Relaxed structures from a DFT study of gaseous NiHCl; name: chlorohydridonickel

They can include metastable forms and fragments. An ion may have rearranged or come apart. Learned potentials proposed many of the starting structures.

The cation of NiHCl (1 Cl, 1 H and 1 Ni atoms, charge +1, doublet), relaxed in ωB97X-D3(BJ):
3
pbc="F F F"
Ni 1.59 0.389 -0.369
H -1.11 0.211 0.574
Cl -0.48 -0.6 -0.206

The anion of NiHCl (1 Cl, 1 H and 1 Ni atoms, charge -1, doublet), relaxed in ωB97X-D3(BJ):
3
pbc="F F F"
Ni 0.191 0.085 -0.072
H 1.517 0.676 -0.573
Cl -1.708 -0.761 0.645
